Relaxed surfaces of Y2SiGe (P21/m)

Miller indices refer to the conventional cell with roughly a = 8.5 Å, b = 3.9 Å, c = 5.7 Å, beta = 111.9°. A slab's termination, or an adsorbate's site, needn't be the most stable one. Unless it was free, the lattice is the bulk crystal's, which may come from another functional.

A (001) slab (6 Ge, 6 Si and 12 Y atoms), relaxed in r2SCAN:
24
Lattice="3.8963 0 0 0 8.5788 0 0 0 28.9209" pbc="T T F"
Y 0.974 2.163 7.748
Y 0.974 6.399 7.756
Ge 2.922 8.571 8.207
Si 2.922 4.282 8.276
Ge 0.974 4.28 10.022
Si 0.974 8.572 9.969
Y 2.922 2.114 10.611
Y 2.922 6.45 10.631
Y 0.974 4.302 12.986
Y 0.974 8.562 12.961
Ge 2.922 2.141 13.615
Si 2.922 6.434 13.623
Si 0.974 2.142 15.298
Ge 0.974 6.435 15.306
Y 2.922 4.274 15.935
Y 2.922 0.015 15.96
Y 0.974 2.127 18.289
Y 0.974 6.462 18.31
Ge 2.922 4.296 18.899
Si 2.922 0.004 18.952
Si 0.974 4.295 20.645
Ge 0.974 0.006 20.714
Y 2.922 2.177 21.165
Y 2.922 6.413 21.173

A (21-1) slab (8 Ge, 8 Si and 16 Y atoms), relaxed in r2SCAN:
32
Lattice="6.9322 0 0 -0.1012 9.2116 0 0 0 24.599" pbc="T T F"
Ge 2.858 6.833 7.609
Si 6.398 2.234 7.657
Y 1.685 0.345 7.863
Y 5.131 4.964 7.898
Ge 4.011 2.239 8.44
Y 1.682 4.119 8.458
Si 0.51 6.855 8.477
Y 5.112 8.71 8.478
Si 4.185 4.009 10.465
Ge 0.672 8.617 10.471
Y 6.431 2.103 10.59
Y 2.943 6.699 10.603
Y 3.081 1.166 11.201
Y 6.472 5.782 11.18
Ge 1.789 3.838 11.37
Si 5.209 8.445 11.371
Ge 5.505 1.034 13.229
Si 1.984 5.639 13.228
Y 4.213 3.706 13.398
Y 0.721 8.302 13.419
Y 0.863 2.769 14.009
Y 4.25 7.384 13.996
Si 3.109 0.863 14.134
Ge 6.521 5.467 14.128
Y 5.612 0.753 16.141
Y 2.081 5.373 16.121
Si 6.683 7.229 16.122
Ge 3.283 2.633 16.159
Y 5.61 4.527 16.736
Y 2.062 9.119 16.701
Si 0.897 2.638 16.942
Ge 4.335 7.251 16.99

A (210) slab (8 Ge, 8 Si and 16 Y atoms), relaxed in r2SCAN:
32
Lattice="5.7336 0 0 2.5254 11.1369 0 0 0 24.5987" pbc="T T F"
Ge 3.99 3.914 7.612
Si 2.394 9.491 7.653
Y 5.433 1.265 7.871
Y 3.816 6.851 7.893
Ge 6.715 7.574 8.441
Si 2.601 2.013 8.476
Y 1.11 4.584 8.463
Y 5.225 10.172 8.474
Ge 4.114 1.093 10.472
Si 2.506 6.657 10.465
Y 3.909 4.053 10.601
Y 2.331 9.604 10.591
Y 1.178 1.876 11.181
Y 5.284 7.461 11.198
Ge 6.671 4.835 11.369
Si 5.075 10.409 11.372
Si 2.501 3.918 13.226
Ge 6.639 9.491 13.229
Y 3.873 1.313 13.417
Y 2.293 6.865 13.4
Y 5.246 4.723 14.007
Y 3.667 10.273 13.997
Ge 0.937 2.096 14.127
Si 5.07 7.669 14.134
Si 2.45 1.176 16.122
Y 2.351 4.154 16.125
Y 6.467 9.742 16.136
Ge 6.595 6.752 16.158
Y 5.351 1.924 16.728
Y 3.761 7.475 16.706
Si 5.182 4.836 16.945
Ge 3.587 10.412 16.987

A (10-2) slab (8 Ge, 8 Si and 16 Y atoms), relaxed in r2SCAN:
32
Lattice="3.8963 0 0 0 15.9275 0 0 0 26.9331" pbc="T T F"
Ge 2.922 14.41 7.773
Y 0.974 0.723 7.932
Si 2.922 2.527 9.127
Y 2.922 11.784 9.13
Y 0.974 4.691 9.279
Si 0.974 13.969 9.34
Ge 2.922 6.568 10.428
Y 0.974 8.84 10.533
Y 2.922 15.704 10.676
Ge 0.974 1.982 10.769
Si 2.922 10.638 11.864
Y 2.922 3.793 12.043
Si 0.974 6.017 12.053
Y 0.974 12.874 12.065
Y 2.922 7.823 13.314
Ge 0.974 10.077 13.458
Ge 2.922 14.674 13.475
Y 0.974 1.001 13.619
Si 2.922 2.807 14.881
Y 0.974 5.031 14.89
Y 2.922 11.877 14.868
Si 0.974 14.114 15.069
Ge 2.922 6.842 16.164
Y 0.974 9.048 16.257
Y 2.922 15.912 16.4
Ge 0.974 2.256 16.505
Si 2.922 10.782 17.593
Y 2.922 4.133 17.654
Si 0.974 6.297 17.806
Y 0.974 12.967 17.803
Y 2.922 8.101 19.002
Ge 0.974 10.342 19.161

A (001) slab (4 Ge, 4 Si and 8 Y atoms), relaxed in RPBE:
16
Lattice="3.9335 0 0 0 8.6432 0 0 0 23.6845" pbc="T T F"
Y 0.983 2.196 7.755
Y 0.983 6.445 7.765
Ge 2.95 8.64 8.193
Si 2.95 4.322 8.287
Si 0.983 8.641 9.988
Ge 0.983 4.321 10.056
Y 2.95 2.127 10.628
Y 2.95 6.513 10.664
Y 0.983 8.612 13.021
Y 0.983 4.355 13.057
Ge 2.95 2.161 13.628
Si 2.95 6.484 13.697
Si 0.983 2.16 15.397
Ge 0.983 6.486 15.491
Y 2.95 0.037 15.92
Y 2.95 4.286 15.93

A (001) slab with N added as an adsorbate (8 Ge, 1 N, 8 Si and 16 Y atoms), relaxed in RPBE with the first 16 atoms held:
33
Lattice="7.867 0 0 0 8.6432 0 0 0 23.6845" pbc="T T F"
Y 0.983 2.196 6.505
Y 4.917 2.196 6.505
Y 0.983 6.445 6.515
Y 4.917 6.445 6.515
Ge 2.95 8.64 6.943
Ge 6.884 8.64 6.943
Si 2.95 4.322 7.037
Si 6.884 4.322 7.037
Si 0.983 8.641 8.738
Si 4.917 8.641 8.738
Ge 0.983 4.321 8.806
Ge 4.917 4.321 8.806
Y 2.95 2.127 9.378
Y 6.884 2.127 9.378
Y 2.95 6.513 9.414
Y 6.884 6.513 9.414
Y 4.926 8.619 11.747
Y 4.927 4.352 11.785
Y 0.967 8.639 11.822
Y 0.967 4.327 11.859
Ge 2.955 2.163 12.307
Ge 6.882 2.162 12.32
Si 2.938 6.485 12.453
Si 6.881 6.485 12.51
Si 4.811 2.16 13.966
Ge 4.919 6.487 14.22
Ge 0.958 6.487 14.26
Si 1.073 2.162 14.475
Y 2.961 0.038 14.671
Y 2.962 4.288 14.681
Y 6.877 0.239 14.827
Y 6.876 4.084 14.836
N 7.543 2.161 15.63

A (001) slab with N added as an adsorbate (8 Ge, 1 N, 8 Si and 16 Y atoms), relaxed in RPBE with the first 16 atoms held:
33
Lattice="7.867 0 0 0 8.6432 0 0 0 23.6845" pbc="T T F"
Y 0.983 2.196 6.505
Y 4.917 2.196 6.505
Y 0.983 6.445 6.515
Y 4.917 6.445 6.515
Ge 2.95 8.64 6.943
Ge 6.884 8.64 6.943
Si 2.95 4.322 7.037
Si 6.884 4.322 7.037
Si 0.983 8.641 8.738
Si 4.917 8.641 8.738
Ge 0.983 4.321 8.806
Ge 4.917 4.321 8.806
Y 2.95 2.127 9.378
Y 6.884 2.127 9.378
Y 2.95 6.513 9.414
Y 6.884 6.513 9.414
Y 0.968 0.012 11.792
Y 4.932 0.012 11.792
Y 0.966 4.306 11.832
Y 4.934 4.306 11.832
Ge 6.884 2.158 12.265
Ge 2.95 2.162 12.364
Si 2.95 6.483 12.417
Si 6.884 6.483 12.488
Ge 1.073 6.489 14.208
Ge 4.828 6.489 14.208
Si 0.748 2.166 14.358
Si 5.152 2.166 14.358
Y 2.95 0.193 14.639
Y 2.95 4.14 14.652
Y 6.884 4.371 14.815
Y 6.884 8.604 14.803
N 6.884 2.165 15.274
